Relaxed structures: Pbcn AlTaO4(010) on Fd-3m Si(111)

3 cells of AlTaO4(010) on 5 of Si(111), with [10-1] along [1-21]; the film is strained by +4.0% and −3.4% in the plane and −0.1% along its normal. The learned potential PET-MAD placed the film on the substrate, for up to three pairs of terminations. DFT then relaxed up to 6 Å on each side of the interface, with the rest of the substrate held and the rest of the film rigid, and the same atoms of each slab alone.

The interface (24 Al, 5 H, 96 O, 80 Si and 24 Ta atoms), relaxed in r2SCAN+rVV10:
229
Lattice="0 6.6516 0 -9.6007 -3.3258 0 0 0 61.44" pbc="T T F"
H -9.589 -3.32 6.918
H -7.669 0.006 6.918
H -3.829 0.006 6.918
H -5.749 3.332 6.918
H -1.909 3.332 6.918
Si -9.592 -3.322 8.411
Si -7.672 0.004 8.411
Si -3.832 0.004 8.411
Si -5.752 3.33 8.411
Si -1.911 3.33 8.411
Si -7.673 -2.215 9.168
Si -9.593 1.111 9.168
Si -5.753 1.111 9.168
Si -1.913 1.111 9.168
Si -3.833 4.437 9.168
Si -7.671 -2.214 11.517
Si -9.591 1.112 11.517
Si -5.751 1.112 11.517
Si -1.911 1.112 11.517
Si -3.831 4.438 11.517
Si -9.591 -1.106 12.296
Si -5.751 -1.106 12.296
Si -7.671 2.22 12.296
Si -3.831 2.22 12.296
Si -1.911 5.546 12.296
Si -5.76 -1.109 14.643
Si -7.681 2.217 14.643
Si -3.84 2.217 14.643
Si 0 2.217 14.643
Si -1.92 5.543 14.643
Si -7.681 0 15.427
Si -3.84 0 15.427
Si 0 0 15.427
Si -5.76 3.326 15.427
Si -1.92 3.326 15.427
Si -7.681 0 17.778
Si -3.84 0 17.778
Si 0 0 17.778
Si -5.76 3.326 17.778
Si -1.92 3.326 17.778
Si -7.681 -2.217 18.562
Si -5.76 1.109 18.562
Si -1.92 1.109 18.562
Si -3.84 4.434 18.562
Si 0 4.434 18.562
Si -7.681 -2.217 20.914
Si -5.76 1.109 20.914
Si -1.92 1.109 20.914
Si -3.84 4.434 20.914
Si 0 4.434 20.914
Si -5.76 -1.109 21.698
Si -7.681 2.217 21.698
Si -3.84 2.217 21.698
Si 0 2.217 21.698
Si -1.92 5.543 21.698
Si -5.76 -1.109 24.05
Si -7.681 2.217 24.05
Si -3.84 2.217 24.05
Si 0 2.217 24.05
Si -1.92 5.543 24.05
Si -7.681 0 24.834
Si -3.84 0 24.834
Si 0 0 24.834
Si -5.76 3.326 24.834
Si -1.92 3.326 24.834
Si -7.685 0.014 27.188
Si -3.838 0.033 27.222
Si -5.736 3.334 27.176
Si -1.932 3.324 27.203
Si -0.026 6.621 27.151
Si -7.708 -2.244 27.82
Si -5.786 1.142 28.004
Si -1.868 1.11 28.005
Si -0.016 4.425 27.988
Si -3.83 4.473 27.998
Si -7.681 -2.249 30.116
Si -5.766 1.117 30.366
Si -1.787 1.144 30.38
Si -3.891 4.42 30.357
Si -0.028 4.433 30.386
Si -5.885 -1.145 30.982
Si -3.761 2.176 31.033
Si -7.727 2.278 31.099
Si -1.987 5.575 31.135
Si -9.367 -1.088 31.188
O -8.688 -1.007 32.824
O -8.095 2.426 32.84
O -1.893 5.667 32.908
Al -6.61 -0.973 33.294
O -4.794 -0.783 33.421
Al -3.467 2.419 33.406
O -5.298 2.466 33.396
O -1.643 2.547 33.351
Al -0.185 5.73 33.49
Ta -3.373 -0.888 34.484
Ta -6.7 2.366 34.489
Ta -0.228 2.433 34.474
O -6.76 -2.21 34.624
O -6.882 0.359 34.564
O -0.264 0.391 34.67
O -3.312 1.113 34.718
O -3.464 3.759 34.71
O -0.085 4.451 34.699
O -4.688 -0.767 36.066
O -5.42 2.25 36.057
O -1.48 2.573 36.107
O -8.607 -1.068 36.15
O -7.914 2.591 36.157
O -2.148 5.59 36.15
Ta -6.66 -0.939 36.325
Ta -3.43 2.427 36.354
Ta -0.229 5.753 36.45
Al -3.457 -0.903 37.489
O -6.93 0.552 37.538
Al -6.63 2.404 37.49
Al -0.247 2.422 37.503
O -6.35 4.267 37.546
O -0.528 0.581 37.598
O -9.562 0.938 37.597
O -3.158 0.945 37.567
O -3.743 3.898 37.566
O -8.528 -1.098 38.863
O -4.763 -0.72 38.862
Al -8.244 0.754 38.948
Al -1.843 0.754 38.948
O -5.328 2.228 38.863
O -7.963 2.606 38.862
O -1.562 2.606 38.862
Al -5.043 4.08 38.948
O -2.128 5.554 38.863
Ta -8.243 -2.573 40.078
Ta -5.043 0.753 40.078
Ta -1.842 4.079 40.078
O -6.989 0.574 40.325
O -0.589 0.574 40.325
O -9.498 0.934 40.326
O -3.098 0.934 40.326
O -3.789 3.9 40.325
O -6.298 4.259 40.326
O -8.416 -1.26 41.721
O -4.873 -0.556 41.72
O -5.216 2.065 41.721
O -8.073 2.77 41.72
O -1.673 2.77 41.72
O -2.016 5.391 41.721
Ta -8.245 0.753 41.957
Ta -1.844 0.753 41.957
Ta -5.044 4.079 41.957
Al -8.244 -2.571 43.08
Al -5.044 0.755 43.08
Al -1.843 4.08 43.08
O -6.852 0.431 43.215
O -0.452 0.431 43.215
O -3.235 1.074 43.217
O -3.652 3.757 43.215
O -6.436 4.399 43.217
O -0.035 4.399 43.217
O -8.453 -1.23 44.469
O -4.835 -0.59 44.469
O -5.253 2.096 44.469
O -8.035 2.736 44.469
O -1.635 2.736 44.469
O -2.053 5.422 44.469
Al -6.644 -0.91 44.606
Al -3.444 2.416 44.606
Al -0.243 5.742 44.606
Ta -3.443 -0.909 45.729
Ta -6.644 2.417 45.729
Ta -0.243 2.417 45.729
O -6.474 -2.219 45.965
O -6.816 0.401 45.965
O -0.416 0.401 45.965
O -3.273 1.107 45.965
O -3.616 3.726 45.965
O -0.073 4.433 45.965
O -8.59 -1.089 47.361
O -4.697 -0.732 47.361
O -5.389 2.236 47.361
O -7.897 2.594 47.361
O -1.497 2.594 47.361
O -2.189 5.562 47.361
Ta -6.642 -0.909 47.607
Ta -3.441 2.417 47.607
Ta -0.241 5.743 47.607
Al -3.442 -0.91 48.738
Al -6.642 2.416 48.738
Al -0.241 2.416 48.738
O -6.927 0.565 48.824
O -0.527 0.565 48.824
O -9.562 0.943 48.822
O -3.161 0.943 48.822
O -3.727 3.89 48.824
O -6.361 4.269 48.822
O -8.524 -1.092 50.1
O -4.766 -0.725 50.098
O -5.324 2.234 50.1
O -7.967 2.601 50.098
O -1.566 2.601 50.098
O -2.124 5.56 50.1
Al -8.244 0.754 50.237
Al -1.844 0.754 50.237
Al -5.044 4.08 50.237
Ta -8.244 -2.573 51.262
Ta -5.044 0.753 51.262
Ta -1.843 4.079 51.262
O -6.973 0.625 51.599
O -0.572 0.625 51.599
O -9.516 0.884 51.599
O -3.115 0.884 51.599
O -3.773 3.95 51.599
O -6.316 4.21 51.599
O -8.303 -1.219 52.966
O -4.987 -0.596 52.963
O -5.103 2.106 52.966
O -8.188 2.73 52.963
O -1.787 2.73 52.963
O -1.903 5.432 52.966
Ta -8.245 0.754 53.333
Ta -1.845 0.754 53.333
Ta -5.045 4.079 53.333
Al -8.245 -2.572 54.121
Al -5.045 0.754 54.121
Al -1.845 4.08 54.121
O -6.782 0.726 54.526
O -0.381 0.726 54.526
O -3.308 0.785 54.528
O -6.508 4.111 54.528
O -3.581 4.052 54.526
O -0.108 4.111 54.528

The strained slab of Pbcn AlTaO4(010) alone (24 Al, 96 O and 24 Ta atoms), relaxed in r2SCAN+rVV10:
144
Lattice="0 6.6516 0 -9.6007 -3.3258 0 0 0 34.56" pbc="T T F"
O -8.376 -0.937 6.602
O -4.909 -0.877 6.602
O -8.109 2.449 6.602
O -5.176 2.389 6.602
O -1.709 2.449 6.602
O -1.976 5.715 6.602
Al -6.643 -0.907 7.011
Al -3.442 2.419 7.011
Al -0.242 5.745 7.011
Ta -3.442 -0.907 7.791
Ta -6.643 2.418 7.791
Ta -0.242 2.418 7.791
O -6.585 -2.255 8.172
O -6.7 0.441 8.172
O -0.299 0.441 8.172
O -3.384 1.071 8.172
O -3.499 3.767 8.172
O -0.184 4.397 8.172
O -8.573 -1.038 9.525
O -4.712 -0.777 9.525
O -5.373 2.288 9.525
O -7.912 2.549 9.525
O -1.512 2.548 9.525
O -2.172 5.614 9.525
Ta -6.642 -0.908 9.865
Ta -3.442 2.418 9.865
Ta -0.242 5.744 9.865
Al -3.442 -0.908 10.883
Al -6.642 2.418 10.883
Al -0.241 2.418 10.883
O -6.922 0.576 11.029
O -0.521 0.577 11.029
O -9.563 0.934 11.031
O -3.163 0.934 11.031
O -3.721 3.902 11.03
O -6.363 4.26 11.031
O -8.526 -1.096 12.299
O -4.76 -0.719 12.298
O -5.325 2.229 12.299
O -7.96 2.607 12.298
O -1.56 2.607 12.298
O -2.125 5.555 12.299
Al -8.241 0.755 12.384
Al -1.841 0.755 12.384
Al -5.041 4.081 12.384
Ta -8.24 -2.571 13.514
Ta -5.04 0.754 13.514
Ta -1.84 4.08 13.514
O -6.987 0.575 13.761
O -0.587 0.575 13.761
O -9.496 0.935 13.762
O -3.096 0.935 13.762
O -3.787 3.901 13.761
O -6.296 4.261 13.762
O -8.414 -1.259 15.157
O -4.871 -0.555 15.155
O -5.213 2.066 15.157
O -8.071 2.771 15.155
O -1.671 2.771 15.155
O -2.013 5.392 15.157
Ta -8.242 0.754 15.393
Ta -1.842 0.754 15.393
Ta -5.042 4.08 15.393
Al -8.241 -2.57 16.516
Al -5.041 0.756 16.516
Al -1.841 4.082 16.516
O -6.85 0.433 16.651
O -0.449 0.433 16.651
O -3.233 1.075 16.653
O -3.649 3.758 16.651
O -6.433 4.401 16.653
O -0.033 4.401 16.653
O -8.451 -1.228 17.905
O -4.833 -0.588 17.905
O -5.25 2.097 17.905
O -8.033 2.737 17.905
O -1.633 2.737 17.905
O -2.05 5.423 17.905
Al -6.641 -0.909 18.042
Al -3.441 2.417 18.042
Al -0.241 5.743 18.042
Ta -3.441 -0.908 19.165
Ta -6.641 2.418 19.165
Ta -0.241 2.418 19.165
O -6.471 -2.218 19.401
O -6.814 0.402 19.401
O -0.413 0.402 19.401
O -3.271 1.108 19.401
O -3.613 3.728 19.401
O -0.071 4.434 19.401
O -8.587 -1.088 20.796
O -4.694 -0.731 20.796
O -5.387 2.238 20.796
O -7.895 2.595 20.796
O -1.494 2.595 20.796
O -2.187 5.563 20.796
Ta -6.639 -0.907 21.043
Ta -3.439 2.418 21.043
Ta -0.239 5.744 21.043
Al -3.439 -0.909 22.174
Al -6.64 2.417 22.174
Al -0.239 2.417 22.174
O -6.925 0.566 22.26
O -0.524 0.566 22.26
O -9.559 0.944 22.258
O -3.159 0.944 22.258
O -3.725 3.892 22.26
O -6.359 4.27 22.258
O -8.522 -1.09 23.536
O -4.764 -0.723 23.533
O -5.321 2.235 23.536
O -7.964 2.602 23.533
O -1.564 2.602 23.533
O -2.121 5.561 23.536
Al -8.242 0.756 23.672
Al -1.841 0.756 23.672
Al -5.041 4.081 23.672
Ta -8.242 -2.572 24.697
Ta -5.041 0.754 24.697
Ta -1.841 4.08 24.697
O -6.97 0.626 25.035
O -0.57 0.626 25.035
O -9.514 0.886 25.035
O -3.113 0.886 25.035
O -3.77 3.952 25.035
O -6.313 4.211 25.035
O -8.301 -1.218 26.402
O -4.985 -0.595 26.399
O -5.1 2.107 26.402
O -8.185 2.731 26.399
O -1.785 2.731 26.399
O -1.9 5.433 26.402
Ta -8.243 0.755 26.769
Ta -1.843 0.755 26.769
Ta -5.043 4.081 26.769
Al -8.243 -2.57 27.557
Al -5.043 0.755 27.557
Al -1.843 4.081 27.557
O -6.779 0.727 27.962
O -0.379 0.727 27.962
O -3.306 0.786 27.964
O -6.506 4.112 27.964
O -3.579 4.053 27.962
O -0.105 4.112 27.964
